Relaxed surfaces of Zn3GaS4Br (I-4)

Miller indices refer to the conventional cell with roughly a = 5.4 Å, c = 53.2 Å. A slab's termination, or an adsorbate's site, needn't be the most stable one. Unless it was free, the lattice is the bulk crystal's, which may come from another functional.

A (001) slab (4 Br, 4 Ga, 16 S and 12 Zn atoms), relaxed in r2SCAN+rVV10:
36
Lattice="5.3686 0 0 0 5.3686 0 0 0 37.7269" pbc="T T F"
Br 3.972 1.351 6.97
Br 1.397 4.018 6.97
Ga 0 0 8.149
S 1.349 1.384 9.501
S 4.02 3.985 9.501
Zn 2.684 0 10.736
Ga 0 2.684 10.73
S 4.033 1.372 12.156
S 1.336 3.997 12.156
Zn 0 0 13.475
Zn 2.684 2.684 13.51
S 1.344 1.329 14.836
S 4.024 4.039 14.836
Zn 2.684 0 16.19
Zn 0 2.684 16.168
S 4.03 1.347 17.521
S 1.339 4.022 17.521
Zn 0 0 18.863
Zn 2.684 2.684 18.863
S 1.347 1.339 20.206
S 4.022 4.03 20.206
Zn 0 2.684 21.537
Zn 2.684 0 21.559
S 4.039 1.344 22.891
S 1.329 4.024 22.891
Zn 2.684 2.684 24.217
Zn 0 0 24.252
S 1.372 1.336 25.571
S 3.997 4.033 25.571
Ga 2.684 0 26.997
Zn 0 2.684 26.991
S 3.985 1.349 28.225
S 1.384 4.02 28.225
Ga 0 0 29.578
Br 1.351 1.397 30.757
Br 4.018 3.972 30.757

A (001) slab (8 Br, 8 Ga, 32 S and 24 Zn atoms), relaxed in r2SCAN+rVV10 with the first 38 atoms held:
72
Lattice="5.3686 0 0 0 5.3686 0 0 0 64.351" pbc="T T F"
Zn 0 0 18.863
Zn 2.684 2.684 18.863
S 1.348 1.337 20.207
S 4.021 4.031 20.207
Zn 0 2.684 21.535
Zn 2.684 0 21.565
S 4.039 1.347 22.893
S 1.329 4.022 22.893
Zn 2.684 2.684 24.225
Zn 0 0 24.251
S 1.37 1.334 25.574
S 3.999 4.035 25.574
Ga 2.684 0 27.001
Zn 0 2.684 26.993
S 3.982 1.353 28.23
S 1.387 4.015 28.23
Ga 0 0 29.575
Br 1.354 1.396 30.757
Br 4.014 3.973 30.757
Br 4.08 1.33 33.594
Br 1.289 4.038 33.594
Ga 2.684 2.684 34.776
S 1.331 1.298 36.121
S 4.037 4.071 36.121
Ga 2.684 0 37.35
Zn 0 2.684 37.358
S 4.018 1.314 38.777
S 1.35 4.054 38.777
Zn 0 0 40.126
Zn 2.684 2.684 40.1
S 1.338 1.355 41.458
S 4.031 4.014 41.458
Zn 2.684 0 42.786
Zn 0 2.684 42.816
S 4.022 1.337 44.144
S 1.347 4.032 44.144
Zn 0 0 45.488
Zn 2.684 2.684 45.488
Br 3.972 1.351 6.97
Br 1.397 4.018 6.97
Ga 0 0 8.149
S 1.349 1.384 9.501
S 4.02 3.985 9.501
Zn 2.684 0 10.736
Ga 0 2.684 10.73
S 4.033 1.372 12.156
S 1.336 3.997 12.156
Zn 0 0 13.475
Zn 2.684 2.684 13.51
S 1.344 1.329 14.836
S 4.024 4.039 14.836
Zn 2.684 0 16.19
Zn 0 2.684 16.168
S 4.03 1.347 17.521
S 1.339 4.022 17.521
S 1.338 1.345 46.83
S 4.031 4.023 46.83
Zn 2.684 0 48.161
Zn 0 2.684 48.183
S 4.014 1.34 49.515
S 1.355 4.028 49.515
Zn 0 0 50.841
Zn 2.684 2.684 50.876
S 1.313 1.349 52.195
S 4.056 4.02 52.195
Zn 2.684 0 53.615
Ga 0 2.684 53.621
S 4.068 1.335 54.85
S 1.3 4.033 54.85
Ga 2.684 2.684 56.202
Br 1.333 1.288 57.381
Br 4.035 4.081 57.381
